Relaxed crystal structures

MgCd3O4 (Pm-3m), relaxed in HSE06:
{"group": "Pm-3m", "cell": {"a": 4.621}, "sites": [["Mg", "1a", 0, 0, 0], ["Cd", "3c", 0, 0.5, 0.5], ["O", "1b", 0.5, 0.5, 0.5], ["O", "3d", 0.5, 0, 0]]}
